CaMgNb2P4 (P4/mmm)

This crystal was built from CaMgTi2P4 (P4/mmm; itself a randomly generated crystal) by replacing Ti by Nb.

The geometry is from PBE (420 eV cutoff) under symmetry constraints. Values from the machine-learned potential MACE-MPA-0 follow a separate relaxation.

Computing times, on virtual CPUs of a shared Intel Xeon (Granite Rapids) server
Method | k-points | One run
PBE | 7×7×7 | 16 s on 1 CPU
MACE-MPA-0 | n/a | under 1 s on 1 CPU
One run is the wall time to compute the 8-atom cell from scratch, at fixed geometry with those k-points, plus any analysis of its bands, orbitals and charges, which differs between methods.

The density of states is a broadened average over interpolated bands, and can be 20% or more from the value at the Fermi level itself. The formation energy's elemental references include orthorhombic P.

data_CaMgNb2P4
_symmetry_space_group_name_H-M 'P4/mmm'
_symmetry_Int_Tables_number 123
_cell_length_a 5.261
_cell_length_b 5.261
_cell_length_c 5.205
_cell_angle_alpha 90
_cell_angle_beta 90
_cell_angle_gamma 90
loop_
_atom_site_label
_atom_site_fract_x
_atom_site_fract_y
_atom_site_fract_z
Mg1 0.5 0.5 0.5
P1 0 0.5 0.5
P2 0 0 0
P3 0.5 0.5 0
Ca1 0 0 0.5
Nb1 0 0.5 0

Property | Method and value
Formation energy (eV/atom) | PBE gives −0.620, MACE-MPA-0 gives −0.584
Volume per atom (Å³) | PBE gives 18.01, MACE-MPA-0 gives 18.25
Bulk modulus (GPa) | PBE gives 110, MACE-MPA-0 gives 90
Density of states at E_F (states/eV per atom) | PBE gives 0.36
Shear modulus (GPa) | PBE gives 61, MACE-MPA-0 gives 53
Debye temperature from elasticity (K) | PBE gives 474, MACE-MPA-0 gives 443
Highest phonon at Γ (cm⁻¹) | PBE gives 445, MACE-MPA-0 gives 420

It has no band gap in PBE. With 9×9×9 k-points in place of 7×7×7, PBE gives a density of states at E_F of 0.39 states/eV per atom.

At 0 K, PBE finds no imaginary vibration at the zone centre, though MACE-MPA-0 finds it unstable, with imaginary vibration at the zone centre (down to 86i cm⁻¹).